Relaxed structures from a DFT study of Cl on Te's site at the intrinsic stacking fault on (111) in ZnTe (F-43m)

They can include metastable forms and reference structures, such as a clean host or a free molecule. Learned potentials proposed many of the starting structures, and made any amorphous part.

A guest at one site (ClTe95Zn96, charge +1), relaxed in r2SCAN:
192
Lattice="12.9704 -7.4884 0 0 14.9769 0 0 0 28.2747" pbc="T T T"
Zn 10.785 -3.73 0.001
Zn 6.492 3.769 0.014
Zn 2.144 11.215 0.014
Zn 4.694 -0.213 0.137
Te 10.806 -3.742 2.637
Te 0.035 0.02 2.6
Te 8.652 0.003 2.634
Te 2.162 3.704 2.6
Te 10.823 3.747 2.63
Te 6.503 3.751 2.642
Te 0.003 7.478 2.631
Te 4.329 7.476 2.63
Te 8.658 7.492 2.631
Te 2.165 11.215 2.642
Te 6.486 11.228 2.634
Te 4.317 0.004 2.674
Zn 8.649 -4.993 3.529
Zn 12.96 -4.986 3.531
Zn 6.508 -1.261 3.54
Zn 10.811 -1.248 3.529
Zn 4.346 2.525 3.529
Zn 8.665 2.497 3.528
Zn 2.165 6.223 3.5
Zn 6.497 6.249 3.53
Zn 10.826 6.247 3.5
Zn -0.001 9.971 3.53
Zn 4.332 9.969 3.528
Zn 2.149 13.696 3.529
Te 2.165 6.226 6.144
Te 10.823 6.245 6.144
Te 8.649 -4.993 6.167
Te 6.489 -1.25 6.171
Te 2.163 -1.249 6.162
Te 10.811 -1.248 6.167
Te 0.002 2.495 6.163
Te 4.326 2.496 6.162
Te 8.654 2.498 6.165
Te 6.492 6.242 6.166
Te 0.003 9.979 6.166
Te 4.326 9.978 6.165
Zn 6.492 1.251 7.05
Zn 4.328 4.995 7.05
Zn 8.66 4.997 7.043
Zn 2.164 8.724 7.043
Zn 0.001 12.476 7.05
Zn 4.325 12.474 7.05
Zn 8.653 -2.499 7.057
Zn 2.163 1.248 7.05
Zn 10.812 1.246 7.057
Zn 0.003 4.993 7.05
Zn 6.489 8.736 7.057
Zn 10.81 8.734 7.05
Te 10.81 -6.241 9.691
Te 4.323 -2.497 9.691
Te 8.647 -2.496 9.696
Te 2.163 1.248 9.69
Te 6.486 1.249 9.691
Te 10.809 1.248 9.697
Te 0.002 4.992 9.691
Te 4.324 4.993 9.69
Te 8.652 4.995 9.686
Te 2.162 8.732 9.686
Te 6.486 8.736 9.697
Te 0 12.48 9.69
Zn 6.485 -3.744 10.583
Zn 10.811 -3.745 10.581
Zn 0.001 0 10.58
Zn 4.324 0 10.58
Zn 8.647 0.001 10.583
Zn 2.163 3.745 10.58
Zn 6.489 3.747 10.576
Zn 10.809 3.746 10.582
Zn 0.001 7.488 10.582
Zn 4.323 7.488 10.582
Zn 8.649 7.488 10.582
Zn 2.161 11.229 10.576
Te 12.968 -7.487 13.235
Te 6.482 -3.741 13.237
Te 10.807 -3.743 13.235
Te 4.32 0.002 13.234
Te 8.643 0.002 13.237
Te 2.16 3.746 13.235
Te 6.483 3.747 13.232
Te 10.805 3.748 13.237
Te -0.001 7.49 13.237
Te 4.319 7.49 13.237
Te 8.645 7.489 13.237
Te 2.159 11.234 13.232
Zn 10.807 -6.239 14.126
Zn 4.318 -2.494 14.125
Zn 8.645 -2.495 14.124
Zn 12.968 -2.495 14.126
Zn 2.159 1.25 14.124
Zn 6.481 1.252 14.125
Zn 10.806 1.25 14.122
Zn 4.321 4.993 14.125
Zn 8.642 4.993 14.128
Zn 12.968 4.994 14.125
Zn 2.159 8.741 14.128
Zn 6.482 8.738 14.122
Te 10.804 -6.238 16.784
Te 4.317 -2.49 16.784
Te 8.644 -2.494 16.782
Te 12.966 -2.492 16.784
Te 2.155 1.252 16.783
Te 6.477 1.252 16.784
Te 10.803 1.252 16.779
Te 4.317 4.997 16.784
Te 8.635 4.992 16.787
Te 12.964 4.997 16.784
Te 2.156 8.748 16.787
Te 6.48 8.74 16.779
Zn 12.966 -7.485 17.665
Zn 6.48 -3.741 17.656
Zn 10.806 -3.742 17.665
Zn 4.315 0.005 17.665
Zn 8.642 0.004 17.656
Zn 12.965 0.006 17.66
Zn 2.157 3.747 17.665
Zn 6.472 3.745 17.673
Zn 10.801 3.748 17.66
Zn 4.317 7.495 17.66
Zn 8.64 7.491 17.66
Zn 2.155 11.245 17.673
Te 12.961 -7.483 20.321
Te 6.477 -3.741 20.308
Te 10.803 -3.741 20.319
Te 4.314 0.006 20.322
Te 8.64 0.006 20.308
Te 12.963 0.009 20.312
Te 6.463 3.743 20.33
Te 10.797 3.748 20.311
Te 2.153 3.75 20.321
Te 4.315 7.497 20.311
Te 8.635 7.491 20.312
Te 2.153 11.253 20.33
Zn 12.966 -4.989 21.189
Zn 2.153 -1.225 21.211
Zn 6.482 -1.246 21.174
Zn 10.802 -1.24 21.182
Zn 4.3 2.494 21.211
Zn 8.636 2.5 21.185
Zn 12.961 2.505 21.187
Zn 6.473 6.245 21.187
Zn 10.795 6.243 21.183
Zn 2.153 6.252 21.183
Zn 4.315 9.993 21.185
Zn 8.637 9.988 21.182
Te 6.489 -1.25 23.832
Te 10.796 -1.235 23.838
Te 8.635 2.502 23.842
Te 12.96 2.504 23.842
Te 6.474 6.246 23.842
Te 10.794 6.241 23.839
Te 2.154 6.254 23.839
Te 4.313 9.992 23.842
Te 8.629 9.99 23.838
Te 12.94 -4.974 23.859
Te 2.15 -1.225 23.891
Te 4.298 2.495 23.891
Zn 4.334 -2.488 24.695
Zn 8.649 -2.497 24.724
Zn 12.959 -2.466 24.707
Zn 6.483 1.236 24.695
Zn 2.114 1.276 24.693
Zn 10.799 1.258 24.724
Zn 4.312 5.012 24.715
Zn 8.631 4.997 24.722
Zn 12.948 4.993 24.715
Zn 2.151 8.749 24.722
Zn 6.473 8.741 24.724
Zn 10.778 8.732 24.707
Cl 1.961 1.364 27.299
Te 10.802 -6.215 27.357
Te 8.634 -2.488 27.374
Te 12.945 -2.503 27.357
Te 6.512 1.278 27.356
Te 10.826 1.264 27.374
Te 4.306 4.95 27.366
Te 8.65 4.994 27.372
Te 2.163 8.733 27.372
Te 6.481 8.714 27.374
Te 4.312 12.443 27.356
Te 0.028 12.518 27.366
Zn 8.678 0.007 28.268
Zn 2.119 3.784 28.251
Zn 10.822 3.766 28.266
Zn 0.007 7.488 28.268
Zn 4.311 7.467 28.266
Zn 8.651 7.483 28.268
Zn 12.915 7.506 28.251
Zn 6.496 11.203 28.268
